Relaxed structures: R3m InSe(0001) on F-43m CdS(111)B

4 cells of InSe(0001) on 4 of CdS(111)B, with [11-20] along [10-1]; the film is strained by +3.1% and +3.1% in the plane and −2.0% along its normal. The learned potential PET-MAD placed the film on the substrate, for up to three pairs of terminations. DFT then relaxed up to 6 Å on each side of the interface, with the rest of the substrate held and the rest of the film rigid, and the same atoms of each slab alone.

The interface (28 Cd, 24 In, 28 S and 24 Se atoms), relaxed in r2SCAN+rVV10:
104
Lattice="8.2902 0 0 4.1451 7.1795 0 0 0 60.48" pbc="T T F"
Cd 8.303 2.574 7.521
Cd 6.391 5.914 7.52
Cd 10.241 5.922 7.523
S 4.167 0.237 7.618
S 2.272 3.5 7.611
S 6.047 3.499 7.607
S 0.025 0.014 7.651
Cd 4.156 0.038 10.147
Cd 2.108 3.583 10.14
Cd 6.196 3.582 10.137
Cd 0.013 0.009 10.222
S 2.083 1.206 11.037
S 6.23 1.205 11.036
S 4.154 4.795 11.036
S 8.297 4.792 10.995
Cd 2.072 1.197 13.555
Cd 6.218 1.197 13.555
Cd 4.145 4.786 13.555
Cd 8.29 4.786 13.555
S 4.145 2.393 14.401
S 8.29 2.393 14.401
S 6.218 5.983 14.401
S 10.363 5.983 14.401
Cd 4.145 2.393 16.939
Cd 8.29 2.393 16.939
Cd 6.218 5.983 16.939
Cd 10.363 5.983 16.939
S 0 0 17.786
S 4.145 0 17.786
S 2.073 3.59 17.786
S 6.218 3.59 17.786
Cd 0 0 20.324
Cd 4.145 0 20.324
Cd 2.073 3.59 20.324
Cd 6.218 3.59 20.324
S 2.072 1.197 21.17
S 6.218 1.197 21.17
S 4.145 4.786 21.17
S 8.29 4.786 21.17
Cd 2.072 1.197 23.708
Cd 6.218 1.197 23.708
Cd 4.145 4.786 23.708
Cd 8.29 4.786 23.708
S 4.143 2.387 24.509
S 6.22 5.984 24.507
S 10.356 5.984 24.508
S 8.287 2.392 24.652
Cd 4.136 2.213 27.015
Cd 6.357 6.065 27.013
Cd 10.2 6.068 27.013
Cd 8.282 2.393 27.222
S 2.128 3.624 27.946
S 6.138 3.623 27.947
S 4.132 7.1 27.942
S 8.277 7.173 28.146
Cd 4.133 4.785 28.986
Se 2.036 1.194 31.13
Se 6.186 1.195 31.131
Se 8.254 4.781 31.13
Se 4.108 4.782 31.611
In 8.257 7.178 32.346
In 8.257 0.165 32.441
In 6.329 3.504 32.441
In 10.18 3.502 32.44
In 8.253 0.013 35.224
In 6.195 3.577 35.225
In 10.31 3.577 35.224
In 8.253 7.176 35.17
Se 2.034 1.192 36.406
Se 6.179 1.192 36.406
Se 4.106 4.781 36.406
Se 8.251 4.781 36.406
Se 4.106 2.391 39.468
Se 8.251 2.391 39.468
Se 6.178 5.981 39.468
Se 10.323 5.981 39.468
In 2.033 1.194 40.672
In 6.178 1.194 40.672
In 4.106 4.784 40.672
In 8.251 4.784 40.672
In 2.034 1.192 43.467
In 6.179 1.192 43.467
In 4.106 4.782 43.467
In 8.252 4.782 43.467
Se 4.106 2.388 44.67
Se 8.251 2.388 44.67
Se 6.179 5.978 44.67
Se 10.324 5.978 44.67
Se 6.178 3.588 47.732
Se 10.323 3.588 47.732
Se 8.251 7.177 47.732
Se 12.396 7.177 47.732
In 4.106 2.391 48.936
In 8.251 2.391 48.936
In 6.178 5.981 48.936
In 10.323 5.981 48.936
In 4.111 2.399 51.737
In 8.256 2.399 51.737
In 6.184 5.989 51.737
In 10.329 5.989 51.737
Se 4.111 0.005 52.941
Se 8.256 0.005 52.941
Se 6.184 3.595 52.941
Se 10.329 3.595 52.941

The strained slab of R3m InSe(0001) alone (24 In and 24 Se atoms), relaxed in r2SCAN+rVV10:
48
Lattice="8.2902 0 0 4.1451 7.1795 0 0 0 35.84" pbc="T T F"
Se 2.032 1.196 7.052
Se 6.176 1.197 7.052
Se 4.105 4.785 7.052
Se 8.25 4.785 7.053
In 4.105 0 8.257
In 8.249 0 8.256
In 6.177 3.59 8.256
In 10.321 3.59 8.255
In 6.172 3.581 11.055
In 10.317 3.58 11.054
In 8.244 7.171 11.056
In 12.39 7.171 11.055
Se 2.026 1.189 12.254
Se 6.171 1.189 12.254
Se 4.099 4.778 12.254
Se 8.244 4.778 12.254
Se 4.098 2.388 15.316
Se 8.243 2.388 15.316
Se 6.171 5.978 15.316
Se 10.316 5.978 15.316
In 2.026 1.191 16.52
In 6.171 1.191 16.52
In 4.098 4.781 16.52
In 8.243 4.781 16.52
In 2.026 1.189 19.314
In 6.171 1.189 19.314
In 4.099 4.779 19.314
In 8.244 4.779 19.314
Se 4.099 2.385 20.517
Se 8.244 2.385 20.517
Se 6.171 5.975 20.517
Se 10.316 5.975 20.517
Se 6.171 3.585 23.579
Se 10.316 3.585 23.579
Se 8.243 7.174 23.579
Se 12.388 7.174 23.579
In 4.098 2.388 24.783
In 8.243 2.388 24.783
In 6.171 5.977 24.783
In 10.316 5.977 24.783
In 4.103 2.396 27.584
In 8.248 2.396 27.584
In 6.176 5.986 27.584
In 10.321 5.986 27.584
Se 4.104 0.002 28.788
Se 8.249 0.002 28.788
Se 6.176 3.592 28.788
Se 10.321 3.592 28.788

The interface (28 Cd, 24 In, 28 S and 24 Se atoms), relaxed in r2SCAN+rVV10:
104
Lattice="8.2902 0 0 4.1451 7.1795 0 0 0 60.48" pbc="T T F"
S 10.371 6.006 6.516
Cd 10.392 3.829 8.034
Cd 8.521 7.064 8.005
Cd 12.242 7.075 7.978
S 2.086 1.2 8.609
Cd 6.23 3.583 8.997
S 6.229 1.185 9.179
S 4.175 4.809 9.194
S 8.309 4.791 9.174
Cd 2.068 1.193 11.294
Cd 6.221 1.194 11.695
Cd 4.141 4.786 11.705
Cd 8.293 4.792 11.69
S 4.145 2.393 12.438
S 8.29 2.393 12.438
S 6.218 5.983 12.438
S 10.363 5.983 12.438
Cd 4.145 2.393 14.977
Cd 8.29 2.393 14.977
Cd 6.218 5.983 14.977
Cd 10.363 5.983 14.977
S 0 0 15.823
S 4.145 0 15.823
S 2.073 3.59 15.823
S 6.218 3.59 15.823
Cd 0 0 18.361
Cd 4.145 0 18.361
Cd 2.073 3.59 18.361
Cd 6.218 3.59 18.361
S 2.072 1.197 19.207
S 6.218 1.197 19.207
S 4.145 4.786 19.207
S 8.29 4.786 19.207
Cd 2.072 1.197 21.746
Cd 6.218 1.197 21.746
Cd 4.145 4.786 21.746
Cd 8.29 4.786 21.746
S 4.145 2.393 22.592
S 8.29 2.393 22.592
S 6.218 5.983 22.592
S 10.363 5.983 22.592
Cd 4.147 2.38 25.13
Cd 8.286 2.38 25.13
Cd 6.216 5.96 25.129
Cd 10.363 5.97 25.119
S 6.215 3.571 25.899
S 2.069 3.559 25.99
S 4.158 7.171 25.992
S 8.272 7.171 25.99
Cd 6.213 3.553 28.44
Cd 10.357 4 28.496
Cd 8.668 6.926 28.489
Cd 12.052 6.925 28.491
S 6.214 1.239 29.437
S 4.209 4.713 29.437
S 8.215 4.715 29.436
Se 2.071 3.503 32.226
Se 4.171 7.139 32.228
Se 8.265 7.138 32.229
Se 6.216 3.534 32.261
In 4.149 2.339 33.441
In 8.286 2.34 33.441
In 6.219 5.922 33.441
In 10.365 5.926 33.38
In 4.146 2.334 36.224
In 8.293 2.334 36.224
In 6.219 5.925 36.224
In 10.365 5.924 36.201
Se 2.073 3.53 37.413
Se 6.218 3.53 37.413
Se 4.146 7.12 37.413
Se 8.291 7.12 37.413
Se 2.073 1.14 40.475
Se 6.218 1.14 40.475
Se 4.145 4.729 40.475
Se 8.29 4.729 40.475
In 2.073 3.532 41.679
In 6.218 3.532 41.679
In 4.145 7.122 41.679
In 8.29 7.122 41.679
In 2.073 3.53 44.473
In 6.218 3.53 44.473
In 4.146 7.12 44.473
In 8.291 7.12 44.473
Se 2.073 1.137 45.676
Se 6.218 1.137 45.676
Se 4.146 4.726 45.676
Se 8.291 4.726 45.676
Se 4.145 2.336 48.738
Se 8.29 2.336 48.738
Se 6.218 5.926 48.738
Se 10.363 5.926 48.738
In 2.073 1.139 49.942
In 6.218 1.139 49.942
In 4.145 4.729 49.942
In 8.29 4.729 49.942
In 2.078 1.147 52.743
In 6.223 1.147 52.743
In 4.15 4.737 52.743
In 8.295 4.737 52.743
Se 4.151 2.343 53.947
Se 8.296 2.343 53.947
Se 6.223 5.933 53.947
Se 10.368 5.933 53.947
